Relaxed crystal structures

Li3NdSb2 (P-3m1), relaxed in PBE:
{"group": "P-3m1", "cell": {"a": 4.597, "c": 7.322}, "sites": [["Nd", "1a", 0, 0, 0], ["Li", "1b", 0, 0, 0.5], ["Li", "2d", "1/3", "2/3", 0.6481], ["Sb", "2d", "1/3", "2/3", 0.2558]]}

CsLi2Sb (Pmmn), relaxed in PBE:
{"group": "Pmmn", "origin": 2, "cell": {"a": 4.825, "b": 7.58, "c": 7.075}, "sites": [["Sb", "2a", 0.25, 0.25, 0.1348], ["Cs", "2b", 0.25, 0.75, 0.4004], ["Li", "4e", 0.25, 0.565, 0.9231]]}

Li4Ba3Sb4 (Immm), relaxed in PBE:
{"group": "Immm", "cell": {"a": 16.537, "b": 7.688, "c": 5.024}, "sites": [["Ba", "2d", 0.5, 0, 0.5], ["Ba", "4e", 0.132, 0, 0], ["Li", "8n", 0.3251, 0.1927, 0], ["Sb", "4f", 0.2137, 0.5, 0], ["Sb", "4h", 0, 0.1866, 0.5]]}

LiBaSb (Pnma), relaxed in PBE:
{"group": "Pnma", "cell": {"a": 8.496, "b": 5.031, "c": 8.693}, "sites": [["Ba", "4c", 0.001, 0.25, 0.7081], ["Li", "4c", 0.1606, 0.25, 0.0761], ["Sb", "4c", 0.2858, 0.25, 0.4079]]}

LiBaSb (P-6m2), relaxed in PBE:
{"group": "P-6m2", "cell": {"a": 4.82, "c": 4.802}, "sites": [["Ba", "1a", 0, 0, 0], ["Li", "1f", "2/3", "1/3", 0.5], ["Sb", "1d", "1/3", "2/3", 0.5]]}
